Relaxed structures from a DFT study of an O vacancy near the interface of HfO2/SiO2 on Si(001)

They can include metastable forms and reference structures, such as a clean host or a free molecule. Learned potentials proposed many of the starting structures, and made any amorphous part.

A periodic cell (H8Hf66O259Si244, charge +1, net moment 1 μB), relaxed in HSE06:
577
Lattice="10.8885 10.8885 0 -10.8885 10.8885 0 1.0762 -0.3654 37.9438" pbc="T T T"
O -7.96 13.69 0.131
O -2.557 8.104 0.206
O 2.853 13.61 0.153
O -2.568 18.996 0.195
Si -1.407 9.249 0.275
Si 4.033 14.731 0.294
Si -1.425 20.149 0.261
Si 2.02 7.016 0.388
Si -6.771 9.399 0.447
Si 4.102 9.374 0.437
Si 1.597 12.61 0.428
Si 2.014 17.954 0.379
Si 1.677 1.801 0.474
Si -3.677 6.969 0.508
Si -3.693 17.862 0.489
Si -1.697 3.572 0.639
Si -3.408 12.69 0.609
Si 7.513 12.683 0.589
Si -1.727 14.455 0.632
Si -6.786 14.774 0.56
Si 0.246 19.04 1.549
Si 0.256 8.127 1.556
Si 2.828 10.934 1.627
Si -8.031 10.964 1.648
Si -2.407 10.896 1.707
Si 8.49 10.9 1.719
Si 5.674 13.665 1.668
Si 3.027 16.35 1.716
Si -2.574 5.383 1.816
Si 2.994 5.482 1.846
Si -5.246 8.189 1.757
Si 5.638 8.192 1.758
Si -5.183 13.627 1.823
Si -2.587 16.276 1.806
Si 0.125 2.785 1.885
Si 0.099 13.649 1.856
Si -1.1 6.791 3.012
Si -9.357 9.545 2.999
Si 1.529 9.529 3.007
Si 4.272 12.262 2.982
Si -1.102 17.684 2.997
Si -6.546 6.797 3.129
Si -3.85 9.568 3.056
Si 7.039 9.572 3.054
Si -6.617 12.237 3.069
Si 1.558 15.048 3.067
Si -1.092 1.292 3.192
Si -3.965 4.106 3.165
Si 1.533 4.168 3.152
Si 4.35 6.832 3.177
Si -1.109 12.18 3.19
Si -3.93 15.016 3.225
Si -2.534 2.707 4.437
Si -7.974 8.193 4.385
Si -2.481 8.164 4.38
Si 2.912 8.213 4.417
Si -5.244 10.887 4.43
Si 5.632 10.916 4.389
Si -7.964 13.631 4.425
Si 2.927 13.628 4.375
Si 0.214 16.378 4.441
Si -2.48 19.054 4.376
Si -5.246 5.466 4.541
Si 0.187 5.503 4.492
Si -10.627 10.839 4.503
Si 0.252 10.835 4.495
Si -2.515 13.596 4.468
Si 5.646 5.482 4.572
Si -1.173 4.088 5.798
Si 4.256 4.088 5.829
Si -3.833 6.833 5.809
Si 7.066 6.847 5.824
Si 1.568 6.856 5.801
Si -6.604 9.525 5.785
Si -1.151 9.498 5.801
Si 4.289 9.559 5.78
Si -9.287 12.256 5.812
Si -3.898 12.252 5.798
Si 1.605 12.261 5.785
Si 6.985 12.254 5.779
Si -1.138 14.983 5.791
Si 4.25 14.968 5.802
Si 1.569 17.736 5.777
Si -1.149 20.387 5.798
Si 0.208 2.729 7.146
Si 5.664 8.201 7.149
Si -2.519 10.885 7.124
Si 8.365 10.888 7.113
Si 0.225 13.616 7.142
Si 5.638 13.62 7.138
Si 2.911 16.362 7.133
Si -2.507 5.45 7.179
Si 2.909 5.479 7.15
Si -5.226 8.18 7.153
Si 0.206 8.167 7.178
Si -7.935 10.901 7.172
Si 2.95 10.918 7.169
Si -5.246 13.619 7.152
Si -2.489 16.34 7.173
Si 0.21 19.048 7.165
Si -1.176 1.361 8.481
Si -3.898 4.082 8.505
Si 1.558 4.118 8.496
Si -6.595 6.802 8.498
Si -1.147 6.81 8.54
Si 4.297 6.816 8.497
Si -9.318 9.527 8.503
Si -3.86 9.546 8.505
Si 1.572 9.537 8.505
Si 7.031 9.555 8.506
Si -6.573 12.267 8.529
Si -1.166 12.252 8.48
Si 4.316 12.276 8.527
Si -3.884 14.974 8.503
Si 1.568 15.007 8.493
Si -1.139 17.699 8.54
Si 2.953 2.786 9.837
Si 0.171 10.873 9.834
Si 11.056 10.868 9.829
Si 2.959 13.68 9.841
Si -5.245 5.444 9.87
Si 0.208 5.446 9.888
Si 5.65 5.45 9.862
Si -7.936 8.18 9.86
Si -2.522 8.18 9.881
Si 2.952 8.187 9.861
Si 8.37 8.182 9.877
Si -5.192 10.913 9.871
Si 5.695 10.919 9.87
Si -2.537 13.598 9.855
Si 8.344 13.597 9.856
Si 0.215 16.333 9.885
Si 1.562 1.38 11.068
Si 1.567 12.272 11.071
Si -1.205 4.087 11.192
Si -3.902 6.819 11.217
Si 1.585 6.825 11.216
Si 6.989 6.822 11.214
Si -6.532 9.535 11.194
Si 4.357 9.538 11.195
Si -1.199 14.976 11.191
Si 1.587 17.711 11.218
Si 4.316 4.108 11.267
Si -1.182 9.541 11.265
Si 9.706 9.541 11.264
Si -3.859 12.249 11.284
Si 7.026 12.25 11.289
Si 4.316 14.995 11.279
Si 0.172 2.656 12.423
Si -7.92 10.975 12.395
Si 2.971 10.977 12.398
Si 0.176 13.546 12.425
Si -2.551 5.467 12.567
Si 2.965 5.519 12.6
Si -5.206 8.185 12.629
Si 0.22 8.177 12.576
Si 5.683 8.184 12.628
Si -2.547 16.357 12.562
Si 2.965 16.409 12.606
Si 0.221 19.065 12.574
Si -2.557 10.853 12.695
Si 8.33 10.852 12.694
Si -5.212 13.62 12.65
Si 5.677 13.62 12.66
Si 1.528 4.045 13.695
Si -9.219 9.608 13.735
Si 1.67 9.608 13.736
Si 1.53 14.934 13.7
Si -1.16 6.819 13.923
Si -6.61 12.205 13.92
Si -1.099 12.214 13.916
Si 4.28 12.203 13.926
Si 9.788 12.214 13.917
Si -1.158 17.708 13.92
Si -6.636 6.928 14.042
Si 4.253 6.925 14.04
Si -3.874 15.018 14.006
Si 7.014 15.017 14.017
Si -3.885 9.484 14.146
Si 7.003 9.482 14.146
Si 2.619 2.521 15.052
Si 0.044 5.182 15.055
Si 2.62 13.409 15.055
Si 0.045 16.072 15.055
Si 0.563 0.189 15.151
Si -2.162 2.973 15.171
Si -7.608 8.781 15.209
Si 3.281 8.778 15.208
Si -5.792 10.407 15.225
Si 5.098 10.403 15.227
Si 0.564 11.078 15.153
Si -2.162 13.865 15.164
Si -5.034 5.773 15.303
Si 5.857 5.769 15.298
Si -2.65 7.849 15.456
Si 8.238 7.847 15.453
O 1.563 1.399 15.594
O 1.563 12.288 15.597
O -1.047 4.085 15.659
O -1.05 14.977 15.656
O -3.828 6.77 15.764
O 7.061 6.766 15.76
H 0.832 5.805 16.141
H 0.83 16.696 16.142
O 3.043 3.338 16.391
O 3.047 14.226 16.393
O -2.727 13.097 16.491
O 8.166 13.091 16.499
O 0.32 10.252 16.553
H -5.513 10.835 16.625
H 5.377 10.828 16.629
O 0.319 21.142 16.551
O 5.126 5.392 16.705
O 2.497 8.655 16.677
O 5.118 16.293 16.709
O 2.495 19.545 16.677
O -1.978 8.107 16.943
O -1.978 18.993 16.939
Si 1.292 9.367 17.52
Si 1.289 20.255 17.519
Si 2.579 3.396 17.935
Si 2.581 14.283 17.936
O -4.428 14.423 17.913
O 6.464 14.437 17.899
O -0.854 5.931 17.982
Si -3.031 13.612 17.989
Si 7.854 13.616 17.993
O -0.851 16.818 17.979
O 1.06 3.996 18.067
Si 5.306 4.644 18.111
O 1.062 14.88 18.066
Si 5.305 15.538 18.111
Si -1.096 7.52 18.18
O 0.341 8.258 18.212
Si -1.098 18.406 18.177
O 0.338 19.147 18.211
O -1.676 3.493 18.48
O -8.23 12.802 18.55
O -1.675 14.381 18.476
O 3.816 4.219 18.617
Si -0.395 4.509 18.626
O 2.665 12.801 18.55
O 3.817 15.107 18.619
Si -0.394 15.395 18.623
O -8.921 10.267 18.68
O 1.97 10.267 18.681
O -3.406 12.382 18.941
O 7.461 12.4 18.957
O -4.957 5.575 19.286
O 5.935 5.573 19.283
Si -8.83 11.66 19.498
Si 2.063 11.66 19.499
O -1.867 7.759 19.619
O -1.873 18.64 19.614
O 0.555 1.274 19.875
O 0.561 12.165 19.875
O -4.215 10.078 19.955
O 6.659 10.086 19.965
O -0.184 4.744 20.201
Si -3.349 11.437 20.23
Si 7.527 11.443 20.238
O -0.183 15.632 20.198
O -1.76 11.144 20.446
O 9.118 11.148 20.437
Si -4.522 5.191 20.797
O -7.965 11.497 20.847
O 2.928 11.496 20.849
Si -4.518 16.083 20.795
Si -0.506 1.036 21.038
Si -0.497 11.926 21.042
O -3.08 4.543 21.087
O -3.078 15.436 21.09
Si -1.697 7.993 21.215
Si -1.697 18.879 21.208
Hf -4.893 8.798 21.267
Hf 5.991 8.804 21.28
O -5.621 15.057 21.431
O 5.267 15.053 21.434
O -4.531 6.662 21.501
O 6.358 6.665 21.499
O -0.546 8.955 21.624
O -3.819 12.106 21.614
O 7.068 12.104 21.631
O -0.541 19.841 21.603
O 3.242 5.777 21.67
O 3.243 16.66 21.66
Hf -1.187 4.472 21.805
Hf -1.181 15.36 21.805
O -0.864 2.419 21.885
O -6.735 8.241 21.896
O 4.149 8.245 21.889
O -0.858 13.308 21.888
O -3.05 8.558 22.026
O 7.843 8.558 22.024
O -1.58 6.581 22.064
O 1.552 7.723 22.148
O -1.575 17.47 22.064
O 1.555 18.609 22.133
O 2.834 3.172 22.166
Si 3.88 4.385 22.188
O 2.835 14.054 22.167
Si 3.876 15.269 22.188
O 0.147 0.287 22.322
O 0.166 11.181 22.323
Si 3.011 7.206 22.369
Si 3.01 18.086 22.363
O -5.469 10.261 22.55
O 5.417 10.263 22.569
Hf -7.77 11.94 22.755
Hf 3.124 11.941 22.756
O 0.376 4.823 23.135
Hf 0.696 9.253 23.123
O 0.379 15.703 23.14
Hf 0.692 20.133 23.111
Hf -3.323 6.635 23.313
O -8.302 9.975 23.265
O 2.595 9.978 23.277
Hf -3.321 17.527 23.309
Hf -4.318 11.746 23.494
Hf 6.57 11.746 23.514
O -6.007 12.837 23.542
O 4.877 12.83 23.566
O 1.57 1.837 23.707
O 1.581 12.723 23.721
O 3.836 4.609 23.846
O -4.429 5.012 23.827
O 3.832 15.499 23.843
O -4.429 15.904 23.826
Hf -0.465 1.555 23.926
O -2.044 4.873 23.941
Hf -0.456 12.448 23.934
O -2.045 15.761 23.938
O 3.34 7.223 24.043
O -5.017 7.606 24.049
O 5.874 7.613 24.046
O -2.489 12.88 23.993
O 8.397 12.884 23.999
O 3.335 18.103 24.035
Hf 1.832 3.849 24.149
Hf -6.447 9.193 24.09
Hf 4.44 9.205 24.117
Hf 1.835 14.732 24.166
O 0.562 18.727 24.641
Hf -0.474 6.045 24.713
O 0.563 7.845 24.657
O -0.248 10.63 24.726
O 10.629 10.629 24.73
Hf -0.475 16.932 24.711
O -2.173 7.442 24.775
O -2.175 18.336 24.773
O -4.674 10.16 24.866
O 6.211 10.165 24.888
Hf 5.036 5.931 24.987
O -7.184 11.241 25.041
Hf -3.396 14.504 25.001
Hf 7.492 14.507 25.012
Hf 5.032 16.812 24.988
O 3.705 11.23 25.077
O 0.099 3.082 25.24
O 0.109 13.965 25.253
O 1.366 5.496 25.441
O 1.363 16.385 25.444
O -4.331 12.573 25.505
O 6.563 12.577 25.52
Hf -6.364 13.101 25.663
Hf 4.525 13.086 25.696
O 2.696 3.02 25.87
O 2.704 13.913 25.891
O -5.312 14.906 25.938
O 5.576 14.906 25.939
Hf 2.146 7.331 25.996
O -7.194 8.789 25.993
O 3.701 8.784 26.021
Hf 2.145 18.217 25.988
O -4.197 6.277 26.333
O 6.688 6.28 26.334
O 3.743 6.038 26.501
O -2.27 9.765 26.498
O 8.597 9.781 26.514
O 3.742 16.931 26.504
O -1.104 6.002 26.598
O -1.109 16.897 26.594
Hf -4.042 10.64 26.711
Hf 6.812 10.659 26.746
Hf -2.588 7.579 26.772
Hf 8.293 7.592 26.767
Hf -0.353 10.44 26.776
Hf 10.512 10.437 26.776
O 1.265 20.027 26.845
O 1.443 0.792 26.861
O -2.909 3.764 26.911
O 1.28 9.134 26.87
Hf -7.879 10.489 26.864
Hf 3.021 10.479 26.911
O 1.458 11.675 26.866
O -2.912 14.648 26.899
O -0.96 1.468 27.045
O -0.96 12.354 27.031
Hf 0.923 2.732 27.114
Hf 0.935 13.613 27.148
O -6.23 11.825 27.328
O 4.688 11.805 27.35
O -4.386 8.841 27.549
O 6.494 8.839 27.558
Hf -4.385 4.93 27.898
Hf -4.381 15.816 27.898
O -0.916 7.938 28.016
O 1.917 17.793 28.047
O -0.909 18.84 27.995
O 1.929 6.912 28.056
O -0.499 3.911 28.203
O -3.637 12.021 28.155
O 7.253 12.04 28.177
O -0.512 14.814 28.198
O 2.228 3.8 28.297
O 2.233 14.686 28.321
Hf -2.024 13.398 28.351
Hf 8.86 13.396 28.37
Hf 3.373 5.492 28.474
O -2.86 6.175 28.549
O -5.994 14.581 28.488
O 4.901 14.59 28.484
Hf 3.37 16.37 28.483
O -2.855 17.067 28.541
Hf -0.927 5.865 28.735
Hf -0.921 16.773 28.721
O -5.681 6.415 28.837
O 5.212 6.412 28.843
O -8.115 9.699 28.81
O 2.769 9.725 28.882
O -0.269 10.339 28.862
O 10.608 10.329 28.885
Hf 0.847 19.418 28.95
Hf 0.825 8.52 28.971
Hf -5.325 12.738 29.128
Hf 5.587 12.781 29.201
O 0.947 1.85 29.412
Hf -5.144 8.357 29.372
Hf 5.769 8.353 29.39
O 0.916 12.772 29.374
O -3.584 14.367 29.395
O 7.294 14.358 29.413
O -5.542 10.485 29.625
O 5.4 10.502 29.651
O -7.169 12.391 29.924
O 3.723 12.413 29.904
O 0.171 6.945 30.109
O 0.174 17.876 30.105
Hf 2.362 3.005 30.167
Hf 2.353 13.879 30.206
O 9.27 12.745 30.256
O -1.628 12.768 30.252
O 2.871 5.143 30.36
O 7.39 8.24 30.359
O -3.539 8.256 30.373
O 2.877 16.026 30.371
Hf -7.354 10.343 30.493
Hf 3.607 10.382 30.528
Hf 0.005 11.38 30.577
Hf 10.877 11.386 30.574
O -1.336 4.63 30.763
O -1.326 15.547 30.775
O -6.514 8.485 30.877
O 4.422 8.5 30.905
O 0.888 9.369 30.883
O 1.038 20.292 30.873
O -5.007 13.295 31.179
O 5.86 13.382 31.252
Hf -2.905 14.135 31.36
Hf 7.927 14.131 31.395
O 1.937 11.738 31.608
O 2.069 0.863 31.714
O 1.086 3.69 31.667
O 1.081 14.594 31.688
Si -3.182 8.437 31.933
Si 7.742 8.42 31.923
O 3.535 3.411 31.983
Si -0.293 4.487 31.974
Si -0.283 15.407 31.991
O -3.795 4.927 32.097
Hf 0.264 7.878 32.139
O 3.529 14.306 32.05
O -3.852 15.776 32.058
Hf 0.312 18.782 32.125
O -1.724 7.874 32.183
O -1.678 18.767 32.162
O 2.4 7.237 32.264
O -3.43 9.977 32.337
O 7.489 9.958 32.326
O -1.014 11.011 32.282
O 9.906 10.984 32.289
O 2.43 18.147 32.283
Hf 2.504 5.229 32.44
Si -5.991 13.624 32.377
Si 4.83 13.495 32.516
Hf 2.54 16.104 32.458
O 0.361 5.818 32.602
O -3.073 12.626 32.636
O 7.845 12.598 32.627
O 0.379 16.737 32.608
O 6.548 7.584 32.734
O 3.213 9.849 32.706
O -4.375 7.602 32.756
O -7.398 9.965 32.763
O 4.747 5.969 32.925
Si 8.432 11.139 32.937
Si -2.478 11.163 32.93
O 4.235 12.022 32.876
Hf -6.768 7.956 32.964
Hf 4.07 7.97 32.965
Si 2.732 11.369 32.998
O 4.759 16.849 32.951
O -1.086 3.589 33.098
Si -4.482 5.946 33.104
Si 6.398 5.942 33.074
Si -8.083 11.377 33.098
O -1.097 14.504 33.1
O -6.572 12.253 33.313
O -5.416 14.261 33.762
O 0.302 8.706 33.937
O 5.43 14.191 33.86
O 0.315 19.627 33.921
O 1.91 11.673 34.316
O 1.974 0.734 34.419
O 2.46 5.205 34.403
O 2.468 16.127 34.416
O -3.682 5.859 34.516
O -3.67 16.723 34.479
O -2.65 10.988 34.558
O 8.274 10.965 34.557
Si -0.92 3.435 34.756
O 3.448 7.607 34.818
Si -6.006 13.13 34.771
Si -0.901 14.337 34.76
O 3.455 18.539 34.81
O 0.598 2.846 35.114
O 0.61 13.761 35.108
O -1.609 18.354 35.226
O -1.252 4.906 35.31
O -1.605 7.453 35.26
O -2.126 13.422 35.26
O 3.479 13.413 35.337
O 8.769 13.403 35.263
O -1.246 15.806 35.315
O 3.449 2.576 35.398
Si 2.476 6.444 35.446
Si -0.109 8.125 35.377
Si 5.104 13.668 35.388
Si 2.474 17.379 35.436
Si -0.121 19.041 35.355
Si 1.908 1.94 35.523
Si -2.394 6.063 35.499
O -4.755 12.446 35.477
O 6.192 12.442 35.52
Si 1.951 12.83 35.462
Si -2.394 16.961 35.474
Si 7.804 12.128 35.575
Si -3.091 12.161 35.568
O 0.971 6.976 35.724
O 0.966 17.901 35.706
O -0.061 9.199 36.62
O 5.434 14.667 36.631
O -0.084 20.107 36.607
O 2.9 5.875 36.909
O 1.87 12.132 36.917
O 2.89 16.821 36.901
O 1.899 1.285 36.986
O -3.025 6.001 36.988
O -3.039 16.911 36.96
O 8.153 11.688 37.076
O -2.858 11.757 37.09
H -0.151 3.633 37.248
H -5.053 9.604 37.174
H 5.817 9.575 37.163
H -0.196 14.502 37.233
O -6.793 7.92 37.914
O 4.108 7.861 37.915
